Relaxed point defects in Ba2SnO4 (I4/mmm)

Each is one defect in a periodic cell, named by the atoms that it adds and removes. Nearby atoms may have rearranged, and its site needn't be the most stable one. Unless it was free, the lattice is the bulk crystal's, which may come from another functional.

One interstitial H atom (Ba18HO36Sn9, charge +1), loosely relaxed in r2SCAN:
64
Lattice="-6.2374 -6.2374 -6.6577 -6.2374 6.2374 -6.6577 6.2374 -6.2374 -6.6577" pbc="T T T"
O -6.241 -6.172 -17.862
O -4.165 -4.178 -15.382
Ba -2.078 -6.227 -15.256
Ba -10.377 -2.093 -15.271
Ba -6.238 -2.074 -15.274
Ba -2.097 -2.093 -15.27
Ba -6.237 -6.23 -15.158
O 0 -10.425 -13.279
O -2.076 -8.32 -13.334
O -4.155 -6.24 -13.292
O -6.237 -4.175 -13.307
Sn -4.163 -4.164 -13.323
O -2.082 -4.144 -13.311
Sn 0 -4.133 -13.277
O -8.296 -2.081 -13.334
O -4.179 -2.081 -13.334
O -10.419 -0.007 -13.27
O -2.055 -0.008 -13.276
O 0.001 -2.018 -13.06
Ba -2.067 -6.248 -11.365
Ba -10.229 -2.155 -11.354
Ba -2.244 -2.155 -11.355
Ba -6.237 -2.066 -11.37
O 0 -8.308 -11.266
O -8.32 -4.135 -11.255
O -4.156 -4.134 -11.255
O -8.305 -0.011 -11.257
O -4.167 -0.011 -11.258
O 0.001 -4.209 -11.228
H 0.002 -0.905 -11.21
O -2.122 -6.234 -8.721
O 2.119 -6.235 -8.722
O -6.237 -2.118 -8.725
O -2.064 -2.064 -8.721
O 2.063 -2.063 -8.722
O -2.071 2.059 -8.725
O -6.238 2.203 -8.677
Ba -4.148 -4.151 -8.605
Ba 0 -4.151 -8.606
Ba 4.148 -4.152 -8.604
Ba -4.16 0.01 -8.598
Sn -6.237 -6.227 -6.761
Sn -2.078 -6.233 -6.665
O 0 -6.227 -6.688
Sn 2.078 -6.233 -6.666
O -2.086 -4.159 -6.661
O 2.086 -4.159 -6.663
Sn -6.237 -2.078 -6.668
O -4.161 -2.083 -6.675
Sn -2.084 -2.083 -6.654
Sn 2.084 -2.083 -6.655
O -6.237 0.012 -6.704
O -4.155 2.093 -6.654
Sn -2.074 2.073 -6.666
O 0 -2.077 -6.629
O -2.082 -0.002 -6.636
Ba 0.001 -4.163 -4.701
Ba -4.123 -4.128 -4.711
Ba 4.121 -4.128 -4.712
Ba -4.17 -0.012 -4.707
Ba 0 -0.007 -4.706
O -2.102 -2.105 -4.591
O 2.102 -2.105 -4.592
O 0.003 -0.055 -2.115

One interstitial H atom (Ba48HO96Sn24, charge -1), relaxed in r2SCAN:
169
Lattice="-12.4747 8.3165 0 -12.4747 -8.3165 0 0 8.3165 13.3154" pbc="T T T"
O -12.473 -6.235 0.001
O -18.705 -4.158 0.003
Sn -16.631 -4.158 0.003
O -14.554 -4.158 0.006
Sn -12.477 -4.158 0.002
O -10.403 -4.158 0.003
O -16.635 -2.08 0.002
O -12.474 -2.081 0.001
Sn -16.628 0.004 0.003
Sn -12.48 0.003 0.003
Sn -4.154 -0.004 0.004
Sn -0.005 -0.003 0.003
O -4.16 2.081 0.002
O -14.552 4.158 0.062
Ba -18.713 -2.071 1.944
Ba -14.554 -2.067 1.95
Ba -10.394 -2.072 1.943
Ba -6.24 -2.087 1.94
Ba -22.869 2.072 1.943
Ba -18.715 2.087 1.94
Ba -10.392 2.086 1.94
Ba -6.238 2.072 1.944
Ba -2.079 2.068 1.95
Ba -10.392 6.231 1.94
O -8.312 -4.158 2.046
Ba -14.553 2.12 2.002
O -16.863 4.159 2.017
O -12.242 4.158 2.018
O -8.321 4.158 2.046
Ba -14.553 6.196 2.002
O -16.632 -4.158 2.07
O -12.476 -4.158 2.069
O -20.791 0 2.057
O -16.642 -0.009 2.066
O -12.465 -0.01 2.065
O -8.316 0 2.057
O -4.167 0.009 2.066
O -12.465 8.327 2.065
H -14.554 4.159 3.329
O -14.554 -2.073 4.61
O -10.388 -2.093 4.588
O -14.554 1.848 4.641
O -22.863 2.093 4.588
O -18.716 2.072 4.588
O -10.391 2.072 4.588
O -6.244 2.093 4.589
O -2.08 2.074 4.609
O -18.716 6.246 4.588
O -10.391 6.246 4.588
O -6.244 6.224 4.589
O -14.554 6.469 4.641
Ba -12.475 -4.158 4.715
Ba -16.624 -0.002 4.714
Ba -12.483 -0.002 4.713
Ba -8.316 0 4.702
Ba -20.778 4.158 4.704
Ba -16.59 4.158 4.655
Ba -12.517 4.158 4.654
Ba -8.329 4.158 4.704
Ba -4.158 4.158 4.717
Ba -16.624 8.319 4.714
Ba -12.483 8.319 4.714
Ba -8.316 8.317 4.702
Sn -18.707 2.082 6.649
Sn -10.401 2.082 6.649
O -14.554 4.158 6.598
Sn -18.707 6.235 6.649
Sn -10.401 6.235 6.649
Sn -14.553 -2.085 6.681
O -12.472 -2.087 6.666
Sn -10.394 -2.081 6.652
O -10.395 -0.003 6.656
O -6.238 0.003 6.657
O -20.79 2.075 6.652
O -16.634 2.078 6.67
Sn -14.553 2.061 6.666
O -12.473 2.078 6.669
O -8.318 2.074 6.652
Sn -6.24 2.082 6.653
O -4.161 2.088 6.667
O -22.863 4.159 6.657
O -18.733 4.159 6.674
O -10.375 4.159 6.675
O -6.245 4.159 6.658
O -2.079 4.159 6.658
O -20.79 6.242 6.652
O -16.634 6.24 6.67
O -12.473 6.239 6.669
O -8.318 6.243 6.652
Sn -6.24 6.235 6.653
O -4.161 6.229 6.667
Sn -14.553 6.256 6.666
O -10.395 8.32 6.656
O -6.238 8.314 6.656
Sn -14.553 10.402 6.681
O -12.472 10.405 6.666
Sn -10.394 10.398 6.652
O -14.554 -0.026 6.763
O -14.554 8.343 6.762
Ba -16.643 -0.003 8.611
Ba -12.465 -0.002 8.611
Ba -8.317 0 8.596
Ba -20.784 4.159 8.597
Ba -16.626 4.159 8.587
Ba -12.482 4.159 8.587
Ba -8.323 4.159 8.598
Ba -4.156 4.159 8.614
Ba -16.643 8.32 8.611
Ba -12.465 8.32 8.611
Ba -8.317 8.317 8.596
Ba -12.476 12.475 8.614
O -18.714 2.072 8.718
O -14.554 2.111 8.728
O -10.394 2.072 8.718
O -6.243 2.079 8.72
O -22.865 6.238 8.719
O -18.714 6.244 8.718
O -14.554 6.206 8.728
O -10.394 6.245 8.718
O -6.243 6.238 8.72
O -2.078 6.197 8.749
O -14.553 10.436 8.749
O -10.39 10.395 8.719
O -12.474 0.005 11.25
O -16.628 4.158 11.249
O -12.481 4.158 11.248
O -8.367 4.159 11.225
O -20.79 8.316 11.24
O -16.634 8.311 11.25
O -12.474 8.311 11.249
O -8.316 8.317 11.24
O -4.159 8.322 11.25
O -16.606 12.475 11.25
O -12.5 12.475 11.25
O -8.265 12.475 11.225
Ba -14.554 2.082 11.369
Ba -10.406 2.08 11.361
Ba -22.866 6.246 11.359
Ba -18.701 6.237 11.361
Ba -14.554 6.235 11.369
Ba -10.406 6.237 11.361
Ba -6.241 6.246 11.359
Ba -2.078 6.229 11.391
Ba -18.716 10.387 11.359
Ba -14.553 10.404 11.391
Ba -10.391 10.387 11.359
Ba -6.227 10.396 11.361
O -6.267 4.158 13.21
O -10.365 12.475 13.209
Sn -8.327 4.158 13.292
O -20.78 6.239 13.299
O -8.326 6.239 13.299
O -4.16 6.24 13.304
O -22.87 8.316 13.302
Sn -20.79 8.317 13.308
O -18.712 8.318 13.304
O -14.554 8.291 13.299
O -10.396 8.318 13.302
Sn -8.316 8.317 13.308
O -6.237 8.315 13.304
O -2.079 8.342 13.299
O -20.801 10.394 13.299
O -16.635 10.393 13.304
O -12.472 10.393 13.305
O -8.306 10.394 13.299
Sn -16.652 12.475 13.309
Sn -12.453 12.475 13.309
Sn -8.305 12.475 13.292
O -12.472 14.557 13.305

One interstitial H atom (Ba4HO8Sn2), relaxed in r2SCAN with the lattice free:
15
Lattice="-4.1984 4.1981 -0.0005 8.3879 -0.0088 0.0003 6.2968 -6.3002 -7.0734" pbc="T T T"
Sn 6.293 -2.038 -6.807
Ba 8.392 -4.137 -5.247
Ba 4.2 -4.135 -4.988
O 2.093 -2.032 -4.967
O 6.294 -2.042 -4.797
O 4.184 0.064 -2.793
O 0 0.063 -2.206
Ba -2.102 2.168 -2.088
Ba 2.096 2.16 -2.071
H 4.192 0.056 -1.816
O 2.095 0.056 -0.067
O 6.293 0.07 -0.069
O -0.01 2.163 -0.071
O 4.2 2.162 -0.064
Sn 0 0.068 -0.033
